Relaxed structures from a DFT study of these cases:
- phenol adsorbed on methylated amorphous SiO2 (a model of SiOCH), with 2.8 Si-CH3 and 1.4 OH per nm²
- the reaction phenol → OPh* + H* (by O-H scission, opening one of the surface's Si-O bonds) on methylated amorphous SiO2 (a model of SiOCH), with 2.8 Si-CH3 and 1.4 OH per nm²
- the reaction OH* + phenol → OPh* + H2O on methylated amorphous SiO2 (a model of SiOCH), with 2.8 Si-CH3 and 1.4 OH per nm²

They can include metastable forms and reference structures, such as a clean host or a free molecule. Learned potentials proposed many of the starting structures, and made any amorphous part.

A slab (C4H20O56Si29), relaxed in r2SCAN+rVV10 with the first 34 atoms held:
109
Lattice="12.0481 0 0 -0.1842 12.0409 0 0 0 32.5" pbc="T T F"
H 6.495 8.504 6
H 1.397 2.37 6.221
H 5.891 4.253 6.189
H 11.44 11.547 6.236
O 0.269 11.59 6.618
O 0.771 2.226 6.933
O 8.161 3.645 7.092
H 10.634 4.226 7.212
Si 6.606 3.958 7.436
Si 6.571 8.685 7.449
Si 0.771 0.764 7.654
O 7.192 10.182 7.744
H 2.94 4.14 7.884
Si 9.444 3.98 8.027
O 5.941 2.668 8.148
O 7.549 7.546 8.092
O 5.076 8.57 8.086
O 2.237 0.405 8.21
O 6.488 5.182 8.481
O 9.145 0.083 8.704
O 11.695 0.874 8.784
O 9.067 5.368 8.81
O 3.884 10.753 8.875
O 9.703 2.679 8.951
Si 7.654 6.183 8.968
Si 7.948 10.878 9
Si 3.326 0.06 9.346
Si 10.2 1.178 9.301
Si 4.285 9.267 9.312
O 8.806 9.659 9.647
O 2.968 8.441 9.835
O 6.863 11.426 10.101
O 5.329 9.28 10.562
O 2.308 11.819 10.685
Si 3.014 4.297 9.331
O 3.008 5.891 9.471
O 4.473 1.164 9.664
Si 5.367 2.515 9.67
O 4.382 3.745 9.991
O 1.801 3.595 10.152
O 7.307 6.466 10.515
Si 2.848 7.024 10.581
O 6.54 2.632 10.805
O 10.324 1.085 10.904
Si 9.201 9.483 11.213
O 1.408 6.795 11.294
O 10.679 10.031 11.476
O 11.729 3.254 11.551
O 4.135 7.032 11.583
Si 1.301 3.314 11.669
O 9.018 7.97 11.722
Si 7.091 11.468 11.715
Si 10.47 2.325 11.935
O 9.045 3.151 11.882
Si 4.968 8.401 11.918
Si 7.577 2.415 12.037
Si 7.674 7.092 11.952
Si 2.008 0.295 12.132
O 7.928 0.849 12.061
O 8.179 10.356 12.098
O 1.971 1.929 12.218
O 0.317 11.834 12.334
O 6.408 7.966 12.518
O 1.689 4.574 12.644
O 5.862 11.265 12.743
Si 1.159 6.12 12.756
Si 11.439 10.602 12.779
O 3.972 9.247 12.867
O 8.001 5.963 13.033
O 0.282 9.351 13.275
O 2.734 11.618 13.264
O 10.769 1.799 13.421
O 11.699 6.124 13.359
O 7.059 2.764 13.533
H 9.219 3.893 13.737
O 1.933 7.169 13.746
O 10.422 11.231 13.895
Si 3.353 10.279 13.957
Si 1.134 8.476 14.345
Si 5.961 11.251 14.41
Si 10.303 0.688 14.504
O 9.16 4.273 14.624
Si 8.498 5.769 14.574
H 7.059 9.123 14.71
H 8.274 10.391 14.731
O 8.76 1.013 14.816
O 6.21 0.735 14.923
Si 7.366 1.87 14.903
Si 11.299 6.48 14.939
O 2.258 9.504 14.882
O 4.528 10.712 14.949
O 9.707 6.804 14.956
C 7.269 10.137 15.054
H 6.221 5.478 15.417
O 0.055 7.859 15.378
C 7.096 6.051 15.725
H 6.829 7.11 15.708
H 11.417 4.172 15.787
O 11.104 0.869 15.898
H 11.948 0.432 16.011
H 0.88 5.064 16.061
C 11.837 5.137 16.071
H 7.236 10.143 16.147
C 7.236 2.769 16.494
H 6.338 3.384 16.537
H 8.106 3.384 16.703
H 7.345 5.788 16.753
H 11.534 5.358 17.097
H 7.15 2.007 17.272

A slab (C10H24O56Si29), relaxed in r2SCAN+rVV10 with the first 34 atoms held:
119
Lattice="12.0481 0 0 -0.1842 12.0409 0 0 0 32.5" pbc="T T F"
H 6.495 8.504 6
H 1.397 2.37 6.221
H 5.891 4.253 6.189
H 11.44 11.547 6.236
O 0.269 11.59 6.618
O 0.771 2.226 6.933
O 8.161 3.645 7.092
H 10.634 4.226 7.212
Si 6.606 3.958 7.436
Si 6.571 8.685 7.449
Si 0.771 0.764 7.654
O 7.192 10.182 7.744
H 2.94 4.14 7.884
Si 9.444 3.98 8.027
O 5.941 2.668 8.148
O 7.549 7.546 8.092
O 5.076 8.57 8.086
O 2.237 0.405 8.21
O 6.488 5.182 8.481
O 9.145 0.083 8.704
O 11.695 0.874 8.784
O 9.067 5.368 8.81
O 3.884 10.753 8.875
O 9.703 2.679 8.951
Si 7.654 6.183 8.968
Si 7.948 10.878 9
Si 3.326 0.06 9.346
Si 10.2 1.178 9.301
Si 4.285 9.267 9.312
O 8.806 9.659 9.647
O 2.968 8.441 9.835
O 6.863 11.426 10.101
O 5.329 9.28 10.562
O 2.308 11.819 10.685
Si 3.011 4.305 9.33
O 3.005 5.899 9.471
O 4.472 1.165 9.661
Si 5.363 2.517 9.669
O 4.378 3.747 9.989
O 1.793 3.612 10.148
O 7.308 6.468 10.515
Si 2.846 7.026 10.588
O 6.53 2.633 10.811
O 10.325 1.089 10.903
Si 9.209 9.488 11.213
O 1.409 6.787 11.31
O 10.686 10.038 11.485
O 11.731 3.259 11.553
O 4.137 7.032 11.584
Si 1.305 3.316 11.666
O 9.022 7.974 11.72
Si 7.096 11.47 11.713
Si 10.462 2.339 11.92
O 9.037 3.163 11.86
Si 7.676 7.098 11.95
Si 4.968 8.404 11.919
Si 7.576 2.418 12.033
Si 2.018 0.298 12.137
O 7.932 0.853 12.059
O 8.188 10.363 12.096
O 1.986 1.933 12.196
O 0.322 11.847 12.338
O 6.411 7.972 12.516
O 1.692 4.567 12.657
O 5.869 11.262 12.74
Si 1.162 6.115 12.777
Si 11.449 10.614 12.787
O 3.973 9.248 12.865
O 8 5.966 13.029
O 0.294 9.362 13.277
O 2.753 11.615 13.256
O 10.736 1.817 13.411
O 11.709 6.102 13.402
O 7.076 2.762 13.539
H 9.218 3.903 13.745
O 1.933 7.169 13.76
O 10.425 11.247 13.898
Si 3.361 10.28 13.962
Si 1.141 8.487 14.351
Si 5.975 11.239 14.405
Si 10.293 0.702 14.492
O 9.174 4.295 14.627
Si 8.499 5.786 14.571
H 7.073 9.117 14.726
H 8.295 10.38 14.706
O 8.753 0.99 14.838
H 0.656 2.74 14.84
O 6.21 0.726 14.919
Si 7.365 1.861 14.907
O 9.697 6.837 14.943
O 2.276 9.496 14.886
O 4.553 10.687 14.948
Si 11.288 6.507 14.965
C 7.293 10.136 15.048
H 3.109 2.844 15.168
C 1.165 1.989 15.43
H 6.234 5.448 15.431
O 0.052 7.884 15.382
C 2.539 2.045 15.631
C 7.093 6.054 15.722
H 6.79 7.103 15.682
O 11.11 0.916 15.876
C 0.433 0.955 16.004
H 11.253 4.275 16.02
H 0.8 5.039 16.148
H 7.276 10.161 16.14
C 11.77 5.218 16.184
C 3.176 1.081 16.401
H 4.249 1.114 16.535
C 7.221 2.766 16.494
H 6.301 3.35 16.542
H 8.068 3.415 16.691
H 7.351 5.823 16.755
C 0.877 12.018 16.765
C 2.435 0.047 16.96
H 11.536 5.573 17.191
H 0.285 11.218 17.193
H 7.17 2.009 17.281
H 2.748 11.32 17.539
